Relaxed structures: Pnma ScAlO3(100) on P3221 SiO2(01-11)

2 cells of ScAlO3(100) on 2 of SiO2(01-11), with [001] along [2-1-10]; the film is strained by −1.1% and −4.8% in the plane and +2.2% along its normal. The learned potential PET-MAD placed the film on the substrate, for up to three pairs of terminations. DFT then relaxed up to 6 Å on each side of the interface, with the rest of the substrate held and the rest of the film rigid, and the same atoms of each slab alone.

The interface (28 Al, 156 O, 28 Sc and 36 Si atoms), relaxed in r2SCAN+rVV10:
248
Lattice="4.874 0 0 0 13.6808 0 0 0 51.2" pbc="T T F"
O 3.545 5.478 6.799
O 1.108 12.318 6.799
O 1.809 3.472 7.598
O 4.245 10.313 7.598
Si 2.731 4.816 7.913
Si 0.294 11.656 7.913
O 4.761 1.616 8.063
O 2.324 8.456 8.063
Si 1.31 2.265 8.483
Si 3.747 9.106 8.483
O 2.303 0.99 8.612
O 4.74 7.83 8.612
O 1.646 5.864 8.702
O 4.083 12.705 8.702
Si 3.807 0.562 8.769
Si 1.37 7.403 8.769
O 3.58 4.306 9.271
O 1.143 11.146 9.271
O 1.1 2.708 10.044
O 3.537 9.549 10.044
O 4.152 0.84 10.714
O 1.715 7.68 10.714
Si 3.594 4.703 10.802
Si 1.157 11.543 10.802
O 4.586 5.973 11.086
O 2.149 12.813 11.086
Si 0.173 2.236 11.236
Si 2.61 9.077 11.236
O 2.179 5.136 11.437
O 4.616 11.976 11.437
O 4.017 3.386 11.665
Si 1.16 6.329 11.656
O 1.58 10.226 11.665
Si 3.597 13.17 11.656
O 1.107 1.922 12.492
O 3.544 8.762 12.492
O 1.107 6.646 13.232
O 3.544 13.487 13.232
Si 1.132 2.183 14.087
Si 3.569 9.024 14.087
O 4.112 5.115 14.236
O 1.675 11.955 14.236
O 2.092 3.444 14.408
O 4.529 10.285 14.408
Si 0.173 6.402 14.523
Si 2.61 13.242 14.523
O 4.529 2.519 14.638
O 2.092 9.36 14.638
O 1.675 0.849 14.81
O 4.112 7.689 14.81
Si 3.569 3.78 14.958
Si 1.132 10.621 14.958
O 1.107 6.158 15.813
O 3.544 12.998 15.813
O 3.544 4.042 16.554
O 1.107 10.882 16.554
Si 1.132 6.419 17.409
Si 3.569 13.259 17.409
O 1.675 2.51 17.557
O 4.112 9.351 17.557
O 4.529 0.84 17.729
O 2.092 7.68 17.729
Si 2.61 3.797 17.844
Si 0.173 10.638 17.844
O 4.529 6.755 17.959
O 2.092 13.595 17.959
O 1.675 5.085 18.131
O 4.112 11.925 18.131
Si 1.132 1.176 18.28
Si 3.569 8.016 18.28
O 3.544 3.553 19.135
O 1.107 10.393 19.135
O 1.107 1.437 19.875
O 3.544 8.277 19.875
Si 3.468 3.857 20.71
O 1.458 6.816 20.741
Si 1.37 10.707 20.72
O 2.439 11.891 21.043
O 1.974 4.237 21.139
O 4.414 5.088 21.128
Si 2.546 7.961 21.1
Si 0.227 1.387 21.246
O 3.918 2.468 21.358
O 4.843 11.073 21.383
O 1.854 9.361 21.468
O 4.371 13.649 21.505
Si 1.038 5.479 21.566
Si 3.809 12.175 21.894
O 1.243 1.88 22.412
O 3.345 7.398 22.375
O 1.177 5.732 23.154
O 1.637 13.324 23.443
O 3.67 11.974 23.519
Si 1.832 1.205 23.724
O 4.742 9.018 23.731
Si 3.627 7.873 23.877
O 3.28 1.789 24.14
O 4.833 3.932 24.422
O 1.47 10.843 24.419
Si 2.306 12.193 24.404
Si 0.52 5.459 24.628
O 2.32 8.4 24.66
O 4.271 6.662 24.753
Si 1.016 9.367 24.801
O 0.87 1.496 25.02
Si 4.441 2.5 25.013
O 1.631 5.862 25.751
O 2.225 12.865 25.874
O 0.385 9.05 26.279
O 4.205 2.391 26.597
O 4.58 11.98 26.647
O 4.329 5.11 26.708
Sc 0.502 0.1 27.018
Sc 0.328 7 27.071
O 2.087 3.626 27.207
Al 2.66 5.349 27.212
O 2.432 10.482 27.219
O 3.235 7.239 27.503
Al 2.974 12.217 27.457
Al 2.822 2.088 27.738
O 3.445 0.336 27.768
Al 2.733 8.898 27.805
Sc 0.445 10.604 27.852
Sc 0.255 3.794 27.985
O 1.279 1.516 28.506
O 1.31 5.78 28.5
O 1.39 12.591 28.508
O 1.259 8.357 28.609
O 3.747 2.428 29.24
O 3.769 9.202 29.202
O 3.771 11.845 29.213
O 3.717 5.06 29.262
Sc 2.775 0.201 29.778
Sc 2.753 6.99 29.755
O 1.022 10.513 29.942
O 0.998 3.683 29.973
Al 0.424 1.968 30.202
Al 0.391 5.388 30.231
Al 0.425 8.808 30.22
Al 0.423 12.217 30.199
O 4.72 0.255 30.431
O 4.692 7.101 30.444
Sc 2.949 10.534 30.644
Sc 2.93 3.715 30.651
O 1.951 1.553 31.216
O 1.93 5.78 31.232
O 1.959 8.387 31.225
O 1.949 12.608 31.223
O 4.385 2.376 31.861
O 4.385 4.98 31.861
O 4.385 9.217 31.861
O 4.385 11.82 31.861
Sc 0.507 0.259 32.467
Sc 0.507 7.099 32.467
O 2.273 3.678 32.653
O 2.273 10.519 32.653
Al 2.855 1.968 32.883
Al 2.855 5.389 32.883
Al 2.855 8.808 32.883
Al 2.855 12.229 32.883
O 3.438 0.258 33.113
O 3.438 7.099 33.113
Sc 0.33 3.679 33.299
Sc 0.33 10.519 33.299
O 1.325 1.561 33.906
O 1.326 5.796 33.904
O 1.325 8.402 33.906
O 1.326 12.636 33.904
O 3.762 2.374 34.532
O 3.764 4.981 34.531
O 3.762 9.215 34.532
O 3.764 11.822 34.531
Sc 2.767 0.259 35.138
Sc 2.767 7.099 35.138
O 1.001 3.678 35.323
O 1.001 10.519 35.323
Al 0.419 1.969 35.553
Al 0.419 5.388 35.554
Al 0.419 8.809 35.553
Al 0.419 12.228 35.554
O 4.71 0.258 35.784
O 4.71 7.099 35.784
Sc 2.945 3.679 35.969
Sc 2.945 10.52 35.969
O 1.948 1.561 36.577
O 1.949 5.795 36.574
O 1.948 8.401 36.577
O 1.949 12.636 36.574
O 4.385 2.376 37.202
O 4.385 4.98 37.201
O 4.385 9.217 37.202
O 4.385 11.82 37.201
Sc 0.507 0.259 37.808
Sc 0.507 7.099 37.808
O 2.273 3.678 37.993
O 2.273 10.519 37.993
Al 2.855 1.968 38.223
Al 2.855 5.389 38.224
Al 2.855 8.808 38.223
Al 2.855 12.229 38.224
O 3.438 0.258 38.453
O 3.438 7.099 38.453
Sc 0.33 3.679 38.639
Sc 0.33 10.519 38.639
O 1.325 1.561 39.246
O 1.326 5.796 39.245
O 1.325 8.402 39.246
O 1.326 12.636 39.245
O 3.77 2.373 39.858
O 3.771 4.984 39.857
O 3.77 9.214 39.858
O 3.771 11.824 39.857
Sc 2.773 0.259 40.453
Sc 2.773 7.099 40.453
O 0.991 3.678 40.706
O 0.991 10.518 40.706
Al 0.406 1.949 40.898
Al 0.407 5.408 40.899
Al 0.406 8.789 40.898
Al 0.407 12.248 40.899
O 4.689 0.258 41.157
O 4.689 7.098 41.157
Sc 2.988 3.678 41.307
Sc 2.988 10.518 41.307
O 1.96 5.761 41.849
O 1.96 12.602 41.849
O 1.959 1.595 41.851
O 1.959 8.435 41.851
O 4.335 2.36 42.524
O 4.335 4.996 42.523
O 4.335 9.2 42.524
O 4.335 11.837 42.523
Sc 0.395 0.259 43.32
Sc 0.395 7.1 43.32
Al 2.737 1.86 43.46
Al 2.738 5.496 43.459
Al 2.737 8.7 43.46
Al 2.738 12.337 43.459
O 2.552 3.678 43.568
O 2.552 10.519 43.568
O 3.383 0.258 43.938
Sc 0.524 3.679 43.853
O 3.383 7.098 43.938
Sc 0.524 10.519 43.853
O 1.173 1.799 44.408
O 1.174 5.559 44.406
O 1.173 8.639 44.408
O 1.174 12.4 44.406

The strained slab of Pnma ScAlO3(100) alone (28 Al, 84 O and 28 Sc atoms), relaxed in r2SCAN+rVV10:
140
Lattice="4.874 0 0 0 13.6808 0 0 0 30.72" pbc="T T F"
O 4.53 2.142 6.51
O 4.53 5.231 6.509
O 4.531 8.982 6.51
O 4.53 12.071 6.509
Sc 0.313 0.266 7.044
O 2.327 3.686 6.974
Sc 0.313 7.106 7.044
O 2.327 10.526 6.974
O 3.15 0.266 7.346
O 3.149 7.106 7.344
Al 2.967 2.086 7.449
Al 2.967 5.286 7.448
Al 2.967 8.926 7.448
Al 2.967 12.127 7.448
Sc 0.434 3.687 7.592
Sc 0.434 10.527 7.592
O 1.37 1.587 8.386
O 1.37 5.784 8.385
O 1.37 8.427 8.386
O 1.37 12.625 8.385
O 3.747 2.349 9.059
O 3.748 5.023 9.058
O 3.747 9.189 9.059
O 3.748 11.862 9.058
Sc 2.72 0.266 9.599
Sc 2.72 7.106 9.599
O 1.015 3.686 9.756
O 1.015 10.526 9.756
Al 0.426 1.995 10.011
Al 0.426 5.377 10.011
Al 0.426 8.835 10.011
Al 0.426 12.217 10.012
O 4.714 0.266 10.205
O 4.714 7.106 10.205
Sc 2.933 3.686 10.463
Sc 2.933 10.526 10.463
O 1.937 1.571 11.053
O 1.937 5.8 11.052
O 1.937 8.412 11.053
O 1.937 12.64 11.052
O 4.381 2.384 11.669
O 4.381 4.988 11.669
O 4.381 9.224 11.669
O 4.381 11.828 11.669
Sc 0.503 0.266 12.275
Sc 0.503 7.106 12.275
O 2.269 3.686 12.461
O 2.269 10.526 12.461
Al 2.851 1.976 12.691
Al 2.851 5.396 12.691
Al 2.851 8.816 12.691
Al 2.851 12.237 12.691
O 3.433 0.266 12.921
O 3.433 7.106 12.921
Sc 0.325 3.686 13.107
Sc 0.325 10.526 13.107
O 1.32 1.569 13.714
O 1.321 5.803 13.712
O 1.32 8.409 13.714
O 1.321 12.643 13.712
O 3.757 2.382 14.341
O 3.759 4.989 14.339
O 3.757 9.222 14.341
O 3.759 11.829 14.339
Sc 2.763 0.266 14.945
Sc 2.763 7.107 14.945
O 0.996 3.686 15.131
O 0.996 10.526 15.131
Al 0.414 1.976 15.361
Al 0.415 5.395 15.362
Al 0.414 8.817 15.361
Al 0.415 12.236 15.362
O 4.706 0.266 15.592
O 4.706 7.106 15.592
Sc 2.94 3.686 15.777
Sc 2.94 10.527 15.777
O 1.944 1.568 16.385
O 1.944 5.803 16.382
O 1.944 8.408 16.385
O 1.944 12.643 16.382
O 4.381 2.384 17.01
O 4.381 4.988 17.009
O 4.381 9.224 17.01
O 4.381 11.828 17.009
Sc 0.503 0.266 17.616
Sc 0.503 7.106 17.616
O 2.269 3.686 17.801
O 2.269 10.526 17.801
Al 2.851 1.976 18.031
Al 2.851 5.396 18.032
Al 2.851 8.816 18.031
Al 2.851 12.237 18.032
O 3.433 0.266 18.262
O 3.433 7.106 18.262
Sc 0.325 3.686 18.447
Sc 0.325 10.526 18.447
O 1.32 1.569 19.054
O 1.321 5.803 19.053
O 1.32 8.409 19.054
O 1.321 12.643 19.053
O 3.765 2.381 19.666
O 3.767 4.991 19.665
O 3.765 9.221 19.666
O 3.767 11.831 19.665
Sc 2.768 0.266 20.261
Sc 2.768 7.107 20.261
O 0.986 3.685 20.513
O 0.986 10.526 20.513
Al 0.402 1.956 20.706
Al 0.402 5.415 20.706
Al 0.402 8.796 20.706
Al 0.402 12.256 20.706
O 4.684 0.265 20.965
O 4.684 7.106 20.965
Sc 2.983 3.686 21.115
Sc 2.983 10.526 21.115
O 1.954 1.602 21.659
O 1.955 5.769 21.657
O 1.954 8.443 21.659
O 1.955 12.609 21.657
O 4.33 2.367 22.332
O 4.331 5.004 22.331
O 4.33 9.207 22.332
O 4.331 11.844 22.331
Sc 0.391 0.267 23.128
Sc 0.391 7.107 23.128
Al 2.733 1.867 23.268
Al 2.733 5.504 23.267
Al 2.733 8.708 23.268
Al 2.733 12.344 23.267
O 2.547 3.686 23.376
O 2.547 10.526 23.376
O 3.378 0.265 23.746
Sc 0.519 3.686 23.661
O 3.378 7.105 23.746
Sc 0.519 10.527 23.661
O 1.168 1.806 24.216
O 1.169 5.567 24.214
O 1.168 8.647 24.216
O 1.169 12.407 24.214
